Orthorhombic Sr2Y2CuAgSe6 from first principles

Sr2Y2CuAgSe6 was built from SrYAgSe3 (Cmcm; itself a constructed crystal) by replacing 50% of the Ag by Au in an ordered pattern, then replacing Au by Cu.

How was it computed?
We optimised the atoms and lattice with plane-wave HSE06 in our DFT code, keeping the symmetry. We then ran r2SCAN+SOC (our DFT code) on the result. For comparison we relaxed it with r2SCAN (our DFT code).

Computing times, on virtual CPUs of a shared AMD EPYC server
Method | k-points | One run
HSE06 (our DFT code) | 5×5×2 | 90 s on 4 CPUs
r2SCAN (our DFT code) | 6×6×2 | 2.5 min on 1 CPU
r2SCAN+SOC (our DFT code) | 6×6×2 | 2 min on 4 CPUs
MVS (VASP) | 6×6×2 | not given
r2SCAN0 (VASP) | 4×4×1 | not given
One run is the wall time to compute the 12-atom cell from scratch, at fixed geometry with those k-points, plus any analysis of its bands, orbitals and charges, which differs between methods. Semilocal runs correct the energies, forces and stresses of HSE06 (our DFT code) for a coarse k-mesh, and a single run's time leaves them out.

The HSE06 k-mesh is coarse, which can put its gap about 0.05 eV off.

Where are the atoms?
The crystal is orthorhombic (Amm2). Its primitive cell in POSCAR format:
Sr2Y2CuAgSe6
1.0
2.0674 -6.8537 0
2.0674 6.8537 0
0 0 10.6638
Se Sr Y Cu Ag
6 2 2 1 1
Direct
0.9207 0.0793 0.25
0.0901 0.9099 0.75
0.6354 0.3646 0.0684
0.3581 0.6419 0.946
0.3581 0.6419 0.554
0.6354 0.3646 0.4316
0.2483 0.7517 0.25
0.756 0.244 0.75
0.0005 0.9995 0.0024
0.0005 0.9995 0.4976
0.5252 0.4748 0.25
0.4717 0.5283 0.75

What does the calculation predict?
Method | Band gap (eV) | Formation energy (eV/atom) | Volume per atom (Å³) | Harmonic-mean electron mass (m_e)
HSE06 | 2.07 | −1.748 | 25.18 | n/a
r2SCAN | 1.53 | −1.780 | 25.16 | 0.668
r2SCAN+SOC | 1.48 | n/a | n/a | 0.668

In HSE06 the gap is indirect. r2SCAN0 typically makes a semiconductor's gap 0.7 eV too wide. The hybrid r2SCAN0 in the program VASP disagrees on the band gap, giving 3.01 eV.

What is known of its stability?
At 0 K, HSE06 finds no imaginary vibration at the zone centre, though PBEsol in our DFT code finds almost no stiffness against one strain.